Relaxed point defects in Sr10Fe5WMo4O30 (P-1)

Each is one defect in a periodic cell, named by the atoms that it adds and removes. Nearby atoms may have rearranged, and its site needn't be the most stable one. Unless it was free, the lattice is the bulk crystal's, which may come from another functional.

One interstitial O atom (Fe10Mo8O61Sr20W2, net moment 40 μB), relaxed in r2SCAN+U with the lattice free:
101
Lattice="5.5877 8.0414 -0.0293 5.5579 -8.0157 -0.0769 13.7262 -12.053 -14.1195" pbc="T T T"
O 19.184 -14.171 -14.119
O 19.2 -6.131 -14.107
O 17.759 -16.19 -13.021
O 20.876 -12.013 -12.973
O 17.77 -8.165 -13.013
O 15.309 -12.041 -12.909
O 20.465 -8.025 -12.656
O 14.906 -8.076 -12.618
O 18.033 -11.98 -12.521
O 18.032 -3.904 -12.521
O 16.596 -14.092 -11.476
Sr 19.353 -10.024 -11.467
O 16.596 -6.025 -11.517
Fe 16.517 -16.071 -11.368
Mo 16.558 -12.079 -11.371
Sr 19.327 -5.976 -11.413
Mo 16.558 -4.025 -11.362
Sr 13.817 -10.082 -11.34
O 16.511 -10.06 -11.263
Fe 16.589 -8.03 -11.322
Sr 13.79 -6.041 -11.343
O 16.493 -2.012 -11.259
O 15.068 -12.179 -10.161
O 18.196 -7.921 -10.189
O 12.637 -8.044 -10.053
O 15.097 -4.16 -10.12
O 17.791 -12.156 -9.811
O 12.256 -12.102 -9.783
O 15.353 -7.903 -9.797
O 9.783 -7.992 -9.704
O 13.648 -2.122 -8.857
O 13.926 -10.042 -8.675
Sr 11.188 -10.099 -8.599
Sr 16.563 -10.08 -8.595
Sr 16.597 -6.023 -8.605
O 13.682 -14.102 -8.549
Fe 13.803 -12.007 -8.525
Mo 13.826 -8.051 -8.548
Sr 11.012 -6.082 -8.476
Fe 13.733 -4.171 -8.513
Mo 13.832 0.115 -8.515
O 13.75 -6.086 -8.407
O 14.506 -1.605 -7.817
O 12.274 -8.169 -7.315
O 9.856 -4.089 -7.279
O 15.451 -4.072 -7.308
O 12.277 -0.148 -7.339
O 15.013 -8.08 -7.059
O 12.583 -11.907 -6.969
O 9.536 -7.556 -6.899
O 12.652 -3.887 -6.896
Mo 10.986 -12.036 -5.772
Fe 11.018 -8.061 -5.775
O 11.128 2 -5.801
O 10.838 -10.053 -5.657
Sr 13.85 -6.067 -5.72
O 11.251 -5.87 -5.653
Mo 11.062 -4.009 -5.702
O 10.936 -2.075 -5.68
Sr 8.25 -2.004 -5.65
Fe 11.115 0.02 -5.734
Sr 8.199 -5.965 -5.628
Sr 13.775 -2.036 -5.516
O 9.485 -4.096 -4.494
O 15.06 -4.145 -4.534
O 7.017 -0.046 -4.452
O 12.588 -0.032 -4.465
O 6.63 -4.017 -4.177
O 9.758 -7.891 -4.106
O 12.247 -3.864 -4.092
O 9.75 0.088 -4.144
O 8.37 -2.016 -2.975
O 8.446 -10.013 -2.896
Mo 8.293 -8.007 -2.879
Sr 5.478 -6.051 -2.909
Sr 11.087 -6.003 -2.947
Fe 8.298 -4.006 -2.927
Sr 5.5 -2.003 -2.912
Sr 11.034 -1.948 -2.932
Mo 8.269 -0.005 -2.896
Fe 8.294 4.017 -2.887
O 8.187 -5.99 -2.838
O 8.192 2.005 -2.816
O 6.802 -8.113 -1.747
O 9.957 -4.001 -1.664
O 6.81 -0.114 -1.733
O 4.383 -4.047 -1.609
O 9.535 0.014 -1.372
O 7.08 -3.881 -1.27
O 3.949 0.059 -1.261
O 7.119 4.132 -1.208
O 5.646 -5.916 -0.178
W 5.553 -4.019 -0.09
Sr 8.34 -1.95 -0.1
Fe 5.556 0.004 -0.073
Fe 11.132 0.023 -0.134
Sr 8.358 1.973 -0.11
O 5.669 2.125 -0.141
W 5.572 4.023 -0.07
Sr 2.781 -1.957 -0.045
Sr 2.757 1.979 -0.038

One O vacancy (Fe10Mo8O59Sr20W2, net moment 38 μB), relaxed in r2SCAN+U:
99
Lattice="-5.5565 -8.0167 0.0472 -5.5645 8.0167 0.0902 -14.0388 -12.0635 -13.7542" pbc="T T T"
W -19.582 -16.067 -13.679
Sr -16.809 -14.017 -13.697
Sr -16.826 -10.094 -13.689
O -19.557 -9.961 -13.659
O -19.679 -14.168 -13.647
Sr -22.347 -14.129 -13.595
Fe -19.565 -12.07 -13.646
Sr -22.361 -10.021 -13.596
O -17.939 -4.088 -12.589
O -17.967 -12.084 -12.472
O -21.129 -8.06 -12.501
O -15.559 -8.149 -12.543
O -18.425 -16.03 -12.153
O -15.248 -11.992 -12.061
O -18.428 -8.015 -12.14
O -20.818 -12.01 -12.032
O -16.67 -14.052 -10.951
O -16.693 -6.053 -10.977
Mo -16.771 -4.042 -10.965
O -16.838 -2.033 -10.955
Fe -16.766 -16.058 -10.917
Mo -16.737 -12.046 -10.921
Sr -19.519 -10.096 -10.864
Sr -13.967 -10.058 -10.918
O -16.826 -10.043 -10.9
Fe -16.775 -8.048 -10.891
Sr -19.551 -6.029 -10.874
Sr -13.969 -6.007 -10.912
O -12.709 -12.103 -9.872
O -18.239 -12.112 -9.729
O -20.654 -8.099 -9.681
O -15.107 -8.063 -9.692
O -12.368 -7.992 -9.427
O -15.537 -4.004 -9.395
O -15.534 -11.987 -9.345
O -17.91 -7.959 -9.316
O -14.032 -14.075 -8.238
Fe -13.965 -12.074 -8.169
Sr -11.178 -10.085 -8.247
Sr -16.706 -10.025 -8.166
O -13.838 -10.044 -8.196
Mo -13.927 -8.041 -8.18
Sr -16.679 -6.024 -8.16
O -13.968 -6.029 -8.157
Sr -11.171 -6.014 -8.227
Fe -14.011 -3.996 -8.158
O -13.837 -2.01 -8.237
Mo -13.95 -0.021 -8.191
O -9.995 -8.107 -7.091
O -12.341 -12.167 -7.015
O -15.438 -8.093 -6.928
O -12.31 -3.974 -6.918
O -12.722 -7.998 -6.743
O -12.872 0.013 -6.654
O -9.588 -4.014 -6.595
O -15.116 -3.932 -6.579
Fe -11.128 -8.047 -5.54
Sr -8.443 -6.034 -5.455
Sr -13.913 -5.935 -5.487
Sr -8.345 -2.086 -5.521
Fe -11.241 -0.006 -5.488
Mo -11.173 -12.059 -5.44
O -11.311 -10.057 -5.419
O -11.199 -6.015 -5.431
Mo -11.169 -4.009 -5.414
Sr -13.999 -2.008 -5.358
O -11.099 -1.989 -5.277
O -10.986 1.954 -5.287
O -9.763 -8.063 -4.198
O -7.243 -4.111 -4.247
O -12.757 -4.021 -4.196
O -7.374 0.043 -4.116
O -10.059 -4.061 -3.855
O -4.458 -3.943 -3.887
O -12.575 0.041 -3.82
Sr -5.715 -5.936 -2.761
Sr -5.595 -2.021 -2.761
O -8.337 -10.029 -2.651
Mo -8.407 -8.021 -2.654
Sr -11.157 -6.046 -2.7
Fe -8.382 -4.015 -2.71
Sr -11.292 -2.099 -2.677
O -8.398 -1.997 -2.679
Fe -8.416 3.996 -2.69
O -8.466 -6.018 -2.609
Mo -8.395 -0.004 -2.574
O -8.47 1.991 -2.592
O -10.125 -0.034 -1.98
O -4.398 -0.062 -1.603
O -6.742 -3.988 -1.432
O -6.727 3.924 -1.436
O -7.225 -7.983 -1.097
O -4.012 -3.927 -1.07
O -7.224 0.008 -1.118
O -9.575 -3.986 -1.017
O -5.473 -5.9 0.001
O -5.606 5.905 0.037
Fe -11.12 0.005 0.105
W -5.556 4.004 0.081
